Relaxed surfaces of KP4Al2GaSn (P63mc)

Miller indices refer to the conventional cell with roughly a = 3.9 Å, c = 31.6 Å. A slab's termination, or an adsorbate's site, needn't be the most stable one. Unless it was free, the lattice is the bulk crystal's, which may come from another functional.

A (0001) slab (8 Al, 4 Ga, 4 K, 16 P and 4 Sn atoms), relaxed in r2SCAN+rVV10 with the first 26 atoms held:
36
Lattice="3.8812 0 0 0 6.7225 0 0 0 47.1151" pbc="T T F"
P 1.941 1.12 13.266
P 0 4.482 13.266
Al 0 2.241 13.995
Al 1.941 5.602 13.995
P 0 2.241 16.4
P 1.941 5.602 16.4
Ga 0 0 17.144
Ga 1.941 3.361 17.144
Sn 0 0 19.823
Sn 1.941 3.361 19.823
P 0 2.241 21.056
P 1.941 5.602 21.056
K 1.941 1.12 23.558
K 0 4.482 23.558
P 0 0 25.83
P 1.941 3.361 25.83
Al 0 2.241 26.635
Al 1.941 5.602 26.635
P 0 2.241 29.044
P 1.941 5.602 29.044
Al 1.941 1.12 29.773
Al 0 4.482 29.773
P 1.941 1.12 32.177
P 0 4.482 32.177
Ga 0 0 32.922
Ga 1.941 3.361 32.922
K 1.941 5.651 7.972
P 1.941 3.356 10.007
P 0 0.009 10.074
Al 1.941 1.15 10.845
Al 0 4.454 10.854
Sn 1.941 3.385 35.604
Sn 0 6.7 35.607
P 1.941 1.116 36.816
P 0 4.489 36.868
K 0 2.198 39.019

A (11-20) slab (24 Al, 12 Ga, 12 K, 48 P and 12 Sn atoms), relaxed in r2SCAN+rVV10:
108
Lattice="6.7225 0 0 0 31.5551 0 0 0 25.2631" pbc="T T F"
K 5.844 0.378 7.14
K 0.879 16.155 7.14
P 1.287 5.554 7.621
P 5.808 8.591 7.59
P 5.436 21.332 7.621
P 0.914 24.369 7.59
P 3.41 2.304 7.722
P 5.759 13.35 7.667
P 3.313 18.082 7.722
P 0.964 29.128 7.667
Sn 3.767 12.02 8.088
Sn 2.956 27.798 8.088
Al 1.496 3.348 8.341
Al 5.973 6.367 8.282
Al 5.227 19.126 8.341
Al 0.75 22.144 8.282
Ga 3.834 9.363 8.374
Ga 2.889 25.141 8.374
Ga 0.004 9.377 9.646
Sn 0.008 12.044 9.591
K 4.451 15.707 9.551
Ga 6.718 25.155 9.646
Sn 6.714 27.822 9.591
K 2.271 31.485 9.551
P 0.002 2.214 9.714
Al 4.471 3.01 9.689
Al 2.252 6.181 9.669
P 2.24 13.292 9.657
P 6.721 17.992 9.714
Al 2.251 18.787 9.689
Al 4.471 21.958 9.669
P 4.483 29.07 9.657
P 4.491 5.425 9.778
P 2.236 8.563 9.808
P 2.231 21.202 9.778
P 4.487 24.34 9.808
P 1.146 5.433 11.633
P 5.642 8.597 11.628
Sn 3.378 12.051 11.644
P 5.635 13.232 11.634
K 1.112 15.698 11.617
P 5.577 21.211 11.633
P 1.08 24.374 11.628
Sn 3.345 27.829 11.644
P 1.088 29.009 11.634
K 5.611 31.475 11.617
P 3.367 2.206 11.655
Al 1.133 3.013 11.69
Al 5.63 6.188 11.712
Ga 3.404 9.371 11.72
P 3.356 17.984 11.655
Al 5.59 18.791 11.69
Al 1.092 21.965 11.712
Ga 3.318 25.149 11.72
Ga 0.043 9.371 13.543
Ga 6.68 25.149 13.543
P 0.005 2.206 13.608
Al 4.494 3.013 13.573
P 4.507 5.433 13.63
Al 2.269 6.188 13.551
P 2.281 8.597 13.635
Sn 0.017 12.051 13.619
P 2.274 13.232 13.629
K 4.473 15.698 13.646
P 6.717 17.984 13.608
Al 2.229 18.791 13.573
P 2.215 21.211 13.63
Al 4.454 21.965 13.551
P 4.442 24.374 13.635
Sn 6.706 27.829 13.619
P 4.449 29.009 13.629
K 2.249 31.475 13.646
P 3.363 2.214 15.55
P 1.13 5.425 15.485
P 5.597 8.563 15.455
P 3.359 17.992 15.55
P 5.592 21.202 15.485
P 1.125 24.34 15.455
Al 1.11 3.01 15.574
Al 5.613 6.181 15.594
Ga 3.366 9.377 15.617
P 5.601 13.292 15.606
Al 5.612 18.787 15.574
Al 1.109 21.958 15.594
Ga 3.357 25.155 15.617
P 1.122 29.07 15.606
Sn 3.37 12.044 15.672
K 1.09 15.707 15.712
Sn 3.353 27.822 15.672
K 5.632 31.485 15.712
Al 4.857 3.348 16.922
Ga 0.473 9.363 16.889
Al 1.865 19.126 16.922
Ga 6.25 25.141 16.889
Al 2.612 6.367 16.981
Al 4.111 22.144 16.981
Sn 0.406 12.02 17.175
Sn 6.317 27.798 17.175
P 0.049 2.304 17.541
P 6.674 18.082 17.541
P 4.648 5.554 17.642
P 2.397 13.35 17.596
P 2.075 21.332 17.642
P 4.325 29.128 17.596
P 2.447 8.591 17.673
P 4.275 24.369 17.673
K 2.483 0.378 18.123
K 4.24 16.155 18.123

A (11-20) slab (24 Al, 12 Ga, 12 K, 48 P and 12 Sn atoms), relaxed in r2SCAN+rVV10:
108
Lattice="6.7225 0 0 0 31.5551 0 0 0 25.2631" pbc="T T F"
K 5.797 0.308 7.173
K 0.925 16.086 7.173
P 1.279 5.559 7.62
P 5.801 8.599 7.591
P 5.444 21.336 7.62
P 0.922 24.376 7.591
P 3.393 2.304 7.739
P 5.753 13.342 7.658
P 3.33 18.082 7.739
P 0.969 29.12 7.658
Sn 3.739 12.028 8.048
Sn 2.983 27.805 8.048
Al 1.473 3.357 8.345
Al 5.965 6.377 8.281
Al 5.25 19.135 8.345
Al 0.757 22.155 8.281
Ga 3.828 9.385 8.371
Ga 2.895 25.163 8.371
Ga 6.72 9.383 9.647
Sn 6.72 12.049 9.587
K 4.465 15.691 9.556
Ga 0.002 25.161 9.647
Sn 0.002 27.827 9.587
K 2.258 31.469 9.556
P 6.714 2.209 9.715
Al 4.466 3.017 9.702
Al 2.246 6.19 9.668
P 2.237 13.289 9.653
P 0.008 17.986 9.715
Al 2.256 18.795 9.702
Al 4.476 21.967 9.668
P 4.486 29.067 9.653
P 4.485 5.429 9.777
P 2.231 8.57 9.802
P 2.237 21.206 9.777
P 4.492 24.348 9.802
P 1.14 5.435 11.632
P 5.635 8.601 11.629
Sn 3.37 12.052 11.64
P 5.63 13.231 11.635
K 1.119 15.686 11.62
P 5.582 21.213 11.632
P 1.088 24.378 11.629
Sn 3.353 27.83 11.64
P 1.093 29.009 11.635
K 5.603 31.463 11.62
P 3.357 2.203 11.659
Al 1.124 3.016 11.689
Al 5.625 6.193 11.712
Ga 3.395 9.372 11.718
P 3.365 17.98 11.659
Al 5.598 18.794 11.689
Al 1.098 21.971 11.712
Ga 3.328 25.15 11.718
Ga 0.033 9.372 13.545
Ga 6.689 25.15 13.545
P 6.719 2.203 13.604
Al 4.485 3.016 13.574
P 4.502 5.435 13.631
Al 2.263 6.193 13.551
P 2.274 8.601 13.635
Sn 0.008 12.052 13.623
P 2.269 13.231 13.628
K 4.48 15.686 13.643
P 0.004 17.98 13.604
Al 2.237 18.794 13.574
P 2.221 21.213 13.631
Al 4.459 21.971 13.551
P 4.449 24.378 13.635
Sn 6.714 27.83 13.623
P 4.454 29.009 13.628
K 2.242 31.463 13.643
P 3.353 2.209 15.549
P 1.124 5.429 15.486
P 5.592 8.57 15.461
P 3.37 17.986 15.549
P 5.598 21.206 15.486
P 1.13 24.348 15.461
Al 1.105 3.017 15.561
Al 5.607 6.19 15.595
Ga 3.359 9.383 15.616
P 5.598 13.289 15.61
Al 5.618 18.795 15.561
Al 1.115 21.967 15.595
Ga 3.364 25.161 15.616
P 1.125 29.067 15.61
Sn 3.359 12.049 15.676
K 1.104 15.691 15.707
Sn 3.363 27.827 15.676
K 5.619 31.469 15.707
Al 4.834 3.357 16.918
Ga 0.466 9.385 16.892
Al 1.888 19.135 16.918
Ga 6.256 25.163 16.892
Al 2.604 6.377 16.983
Al 4.118 22.155 16.983
Sn 0.378 12.028 17.215
Sn 6.345 27.805 17.215
P 0.031 2.304 17.524
P 6.691 18.082 17.524
P 4.64 5.559 17.643
P 2.392 13.342 17.605
P 2.083 21.336 17.643
P 4.331 29.12 17.605
P 2.439 8.599 17.672
P 4.283 24.376 17.672
K 2.436 0.308 18.09
K 4.287 16.086 18.09

A (0001) slab (4 Al, 2 Ga, 2 K, 8 P and 2 Sn atoms), relaxed in r2SCAN+rVV10 with the first 12 atoms held:
18
Lattice="3.8812 0 0 -1.9406 3.3612 0 0 0 44.6135" pbc="T T F"
P 1.941 1.12 13.266
Al 0 2.241 13.995
P 0 2.241 16.4
Ga 0 0 17.144
Sn 0 0 19.823
P 0 2.241 21.056
K 1.941 1.12 23.558
P 0 0 25.83
Al 0 2.241 26.635
P 0 2.241 29.044
Al 1.941 1.12 29.773
P 1.941 1.12 32.177
K 0 2.241 7.79
P 0 0 10.044
Al 1.941 1.12 10.869
Ga 0 0 32.921
Sn 0 0 35.596
P 1.941 1.12 36.742

A (11-21) slab (24 Al, 12 Ga, 12 K, 48 P and 12 Sn atoms), relaxed in r2SCAN+rVV10 with the first 40 atoms held:
108
Lattice="6.7225 0 0 3.3612 31.6147 0 0 0 27.0282" pbc="T T F"
Sn 3.361 11.667 11.425
P 5.602 12.897 11.5
K 7.843 15.394 11.654
P 3.361 17.663 11.793
Al 5.602 18.466 11.843
P 5.602 20.87 11.991
Al 7.843 21.598 12.035
P 7.843 23.998 12.183
Ga 3.361 24.741 12.229
Sn 3.361 27.415 12.393
P 7.843 28.645 12.469
K 5.602 31.142 12.622
P 6.722 1.796 12.762
Al 4.482 2.599 12.811
P 4.482 5.003 12.959
Al 2.241 5.731 13.004
P 2.241 8.131 13.151
Ga 6.722 8.874 13.197
Sn 6.722 11.548 13.362
P 2.241 12.778 13.437
K 4.482 15.275 13.591
P 6.722 17.544 13.73
Al 2.241 18.347 13.78
P 2.241 20.751 13.928
Al 4.482 21.479 13.972
P 4.482 23.879 14.12
Ga 6.722 24.622 14.166
Sn 6.722 27.296 14.33
P 4.482 28.526 14.406
K 8.963 31.023 14.559
P 3.361 1.677 14.699
Al 1.12 2.48 14.748
P 1.12 4.884 14.896
Al 5.602 5.612 14.941
P 5.602 8.012 15.088
Ga 3.361 8.755 15.134
Sn 3.361 11.429 15.299
P 5.602 12.659 15.374
K 7.843 15.156 15.528
P 3.361 17.425 15.667
K 7.905 15.802 7.451
P 3.364 17.91 7.869
P 5.467 21.198 7.964
K 2.466 0.199 8.146
P 7.658 24.264 8.136
Al 5.271 18.942 8.514
P 7.703 28.998 8.505
Al 7.501 21.992 8.653
P 6.748 2.1 8.83
Sn 2.978 27.654 8.849
P 4.617 5.354 8.932
Ga 2.922 24.985 8.935
P 2.419 8.418 9.11
Al 4.831 3.108 9.504
Al 2.58 6.147 9.623
P 2.33 13.09 9.558
K 4.485 15.454 9.636
Sn 6.971 11.803 9.66
P 6.751 17.742 9.837
Ga 7.15 9.17 9.896
Al 2.286 18.539 9.854
Al 4.509 21.702 10.049
P 2.264 20.947 10.072
P 4.532 24.077 10.289
Ga 6.764 24.916 10.253
Sn 6.739 27.586 10.358
P 4.5 28.815 10.501
K 8.996 31.241 10.528
P 3.347 1.889 10.809
Al 1.095 2.69 10.834
P 1.1 5.091 11.041
Al 5.578 5.846 11.022
Ga 3.33 9.019 11.225
P 5.564 8.212 11.255
Al 5.622 18.203 15.743
P 5.627 20.615 15.843
Al 7.873 21.358 15.952
P 7.898 23.74 16.01
Ga 3.409 24.561 16.149
Sn 3.382 27.221 16.374
P 7.863 28.455 16.377
P 6.71 1.531 16.65
K 5.633 30.86 16.647
Al 4.457 2.328 16.72
P 4.457 4.739 16.81
Al 2.211 5.483 16.921
P 2.179 7.863 16.977
Ga 6.674 8.709 17.116
Al 8.608 18.466 17.116
Sn 6.715 11.378 17.332
P 2.235 12.61 17.337
Al 4.14 21.475 17.38
Ga 6.289 24.471 17.47
P 6.706 17.357 17.634
Sn 6.344 27.108 17.883
P 8.823 20.62 17.971
Al 1.476 2.575 18.094
K 4.272 15.416 18.229
P 4.301 23.663 18.175
Al 5.944 5.599 18.346
Ga 3.789 8.589 18.435
P 4.343 28.393 18.387
P 3.392 1.486 18.633
Sn 3.763 11.243 18.783
P 1.258 4.733 18.935
P 5.779 7.787 19.137
K 9.197 31.144 19.097
P 5.679 12.622 19.265

A (11-21) slab (24 Al, 12 Ga, 12 K, 48 P and 12 Sn atoms), relaxed in r2SCAN+rVV10 with the first 40 atoms held:
108
Lattice="6.7225 0 0 3.3612 31.6147 0 0 0 27.0282" pbc="T T F"
Sn 3.361 11.667 11.425
P 5.602 12.897 11.5
K 7.843 15.394 11.654
P 3.361 17.663 11.793
Al 5.602 18.466 11.843
P 5.602 20.87 11.991
Al 7.843 21.598 12.035
P 7.843 23.998 12.183
Ga 3.361 24.741 12.229
Sn 3.361 27.415 12.393
P 7.843 28.645 12.469
K 5.602 31.142 12.622
P 6.722 1.796 12.762
Al 4.482 2.599 12.811
P 4.482 5.003 12.959
Al 2.241 5.731 13.004
P 2.241 8.131 13.151
Ga 6.722 8.874 13.197
Sn 6.722 11.548 13.362
P 2.241 12.778 13.437
K 4.482 15.275 13.591
P 6.722 17.544 13.73
Al 2.241 18.347 13.78
P 2.241 20.751 13.928
Al 4.482 21.479 13.972
P 4.482 23.879 14.12
Ga 6.722 24.622 14.166
Sn 6.722 27.296 14.33
P 4.482 28.526 14.406
K 8.963 31.023 14.559
P 3.361 1.677 14.699
Al 1.12 2.48 14.748
P 1.12 4.884 14.896
Al 5.602 5.612 14.941
P 5.602 8.012 15.088
Ga 3.361 8.755 15.134
Sn 3.361 11.429 15.299
P 5.602 12.659 15.374
K 7.843 15.156 15.528
P 3.361 17.425 15.667
K 7.931 15.748 7.481
P 3.372 17.904 7.882
P 5.468 21.204 7.965
P 7.662 24.273 8.135
K 2.418 0.11 8.184
Al 5.281 18.951 8.515
P 7.71 28.989 8.491
Al 7.503 22.004 8.65
P 6.744 2.097 8.842
Sn 3.006 27.664 8.815
P 4.615 5.357 8.932
Ga 2.925 25.006 8.934
P 2.416 8.425 9.109
Al 4.822 3.113 9.503
Al 2.579 6.158 9.622
Sn 6.957 11.821 9.637
P 2.334 13.09 9.559
K 4.495 15.442 9.641
P 6.751 17.739 9.836
Ga 7.152 9.195 9.899
Al 2.282 18.546 9.861
P 2.264 20.95 10.069
Al 4.508 21.711 10.05
P 4.532 24.084 10.287
Ga 6.766 24.922 10.252
Sn 6.749 27.592 10.352
P 4.502 28.811 10.502
K 8.987 31.224 10.529
P 3.346 1.886 10.807
Al 1.098 2.696 10.842
P 1.1 5.095 11.038
Al 5.578 5.853 11.022
Ga 3.33 9.019 11.223
P 5.567 8.218 11.252
Al 5.619 18.211 15.738
P 5.627 20.618 15.845
Al 7.873 21.367 15.952
P 7.896 23.746 16.013
Ga 3.409 24.567 16.149
Sn 3.387 27.226 16.378
P 7.863 28.453 16.376
K 5.626 30.847 16.644
P 6.708 1.528 16.651
Al 4.459 2.332 16.715
P 4.458 4.74 16.812
Al 2.211 5.485 16.921
P 2.181 7.864 16.978
Ga 6.676 8.711 17.114
Al 8.615 18.476 17.116
Sn 6.714 11.38 17.335
P 2.237 12.607 17.337
Al 4.141 21.488 17.381
Ga 6.29 24.493 17.473
P 6.711 17.359 17.628
Sn 6.369 27.114 17.917
P 8.825 20.625 17.971
Al 1.466 2.579 18.095
K 4.282 15.395 18.221
P 4.304 23.671 18.175
Al 5.947 5.605 18.346
Ga 3.792 8.596 18.435
P 4.346 28.385 18.395
P 3.386 1.487 18.625
Sn 3.763 11.246 18.792
P 1.259 4.736 18.937
P 5.782 7.791 19.136
K 9.152 31.068 19.054
P 5.687 12.613 19.28

A (21-30) slab (36 Al, 18 Ga, 18 K, 72 P and 18 Sn atoms), relaxed in r2SCAN+rVV10 with the first 60 atoms held:
162
Lattice="10.2688 0 0 0 31.5551 0 0 0 26.9939" pbc="T T F"
P 9.535 2.277 11.591
Ga 9.535 9.368 11.591
Sn 9.535 12.047 11.591
P 9.535 18.054 11.591
Ga 9.535 25.145 11.591
Sn 9.535 27.825 11.591
K 1.467 0.004 12.015
Al 1.467 6.219 12.015
P 1.467 8.624 12.015
P 1.467 13.28 12.015
Al 1.467 18.859 12.015
P 1.467 21.268 12.015
Al 3.667 3.081 12.438
P 3.667 5.49 12.438
K 3.667 15.781 12.438
Al 3.667 21.997 12.438
P 3.667 24.401 12.438
P 3.667 29.057 12.438
P 5.868 2.277 12.862
Ga 5.868 9.368 12.862
Sn 5.868 12.047 12.862
P 5.868 18.054 12.862
Ga 5.868 25.145 12.862
Sn 5.868 27.825 12.862
K 8.068 0.004 13.285
Al 8.068 6.219 13.285
P 8.068 8.624 13.285
P 8.068 13.28 13.285
Al 8.068 18.859 13.285
P 8.068 21.268 13.285
Al 0 3.081 13.709
P 0 5.49 13.709
K 0 15.781 13.709
Al 0 21.997 13.709
P 0 24.401 13.709
P 0 29.057 13.709
P 2.2 2.277 14.132
Ga 2.2 9.368 14.132
Sn 2.2 12.047 14.132
P 2.2 18.054 14.132
Ga 2.2 25.145 14.132
Sn 2.2 27.825 14.132
K 4.401 0.004 14.556
Al 4.401 6.219 14.556
P 4.401 8.624 14.556
P 4.401 13.28 14.556
Al 4.401 18.859 14.556
P 4.401 21.268 14.556
Al 6.601 3.081 14.979
P 6.601 5.49 14.979
K 6.601 15.781 14.979
Al 6.601 21.997 14.979
P 6.601 24.401 14.979
P 6.601 29.057 14.979
P 8.802 2.277 15.403
Ga 8.802 9.368 15.403
Sn 8.802 12.047 15.403
P 8.802 18.054 15.403
Ga 8.802 25.145 15.403
Sn 8.802 27.825 15.403
K 2.247 31.343 7.978
P 2.42 8.784 8.063
K 4.596 15.756 8.117
P 2.085 21.448 8.146
P 2.253 13.43 8.21
P 8.684 3.747 8.288
Sn 0.258 12.061 8.306
P 4.21 24.725 8.401
P 4.681 5.729 8.465
Ga 0.282 9.385 8.512
P 4.339 29.179 8.554
Al 2.577 6.583 8.714
Sn 6.468 12.267 8.657
P 6.864 2.56 9.008
P 6.601 18.025 8.977
Al 3.917 22.548 8.956
Al 4.686 3.536 9.149
K 0.41 16.048 9.199
K 8.728 31.528 9.202
P 8.713 21.353 9.291
P 8.711 8.353 9.427
P 8.718 13.314 9.448
Sn 6.146 27.878 9.433
Al 8.767 5.84 9.494
Ga 6.824 9.78 9.542
Ga 6.045 25.226 9.589
Al 2.856 20.139 9.791
P 0.592 24.55 9.784
Al 0.483 3.311 9.918
P 0.816 5.62 9.852
Al 8.34 19.161 9.897
Al 0.584 22.202 9.893
P 0.602 29.13 9.869
P 2.877 2.351 10.121
Sn 2.795 27.95 10.226
Ga 2.938 9.472 10.312
Sn 2.973 12.141 10.26
P 2.921 17.956 10.294
Ga 2.764 25.241 10.336
K 5.172 0.035 10.581
P 5.023 21.248 10.635
Al 5.135 6.29 10.726
P 5.134 8.66 10.742
P 5.191 13.265 10.713
Al 5.223 18.667 10.688
K 7.349 15.713 11.097
Al 7.384 21.931 11.088
P 7.333 24.305 11.229
P 7.378 29.162 11.197
Al 7.352 3.121 11.259
P 7.284 5.491 11.252
Al 0.716 18.899 15.735
P 0.784 21.269 15.741
P 0.735 8.528 15.765
P 0.69 13.384 15.797
Al 0.684 6.154 15.906
K 0.719 31.49 15.897
Al 2.846 2.889 16.306
Al 2.933 22.068 16.268
P 2.935 24.438 16.252
P 2.877 29.042 16.281
P 3.045 5.471 16.359
K 2.896 15.813 16.413
P 5.148 2.179 16.7
Ga 5.304 9.463 16.658
Ga 5.13 25.249 16.681
Sn 5.096 27.919 16.733
Sn 5.273 12.173 16.768
P 5.191 18.129 16.873
Al 9.997 3.383 17.096
Al 7.484 6.424 17.101
P 7.466 13.352 17.124
Al 7.585 19.089 17.076
P 7.252 21.397 17.142
Al 5.212 4.361 17.203
P 7.476 8.772 17.21
Ga 2.024 9.448 17.405
Al 9.57 21.618 17.5
Ga 1.244 25.558 17.452
P 9.619 29.092 17.546
Sn 1.922 12.1 17.561
P 9.626 24.131 17.567
P 9.624 5.576 17.703
K 7.659 0.27 17.794
K 9.609 15.751 17.792
Al 3.382 19.313 17.845
P 1.467 2.247 18.017
Al 4.151 6.77 18.038
P 1.204 18.338 17.986
Al 5.491 22.361 18.28
Sn 1.601 28.045 18.337
P 3.729 13.401 18.44
P 3.388 21.506 18.529
Ga 7.786 25.162 18.481
P 3.858 8.948 18.593
P 9.653 19.524 18.706
Sn 7.81 27.839 18.688
P 5.983 5.671 18.848
P 5.815 29.208 18.784
P 5.648 24.562 18.931
K 3.472 31.534 18.877
K 5.821 15.566 19.016
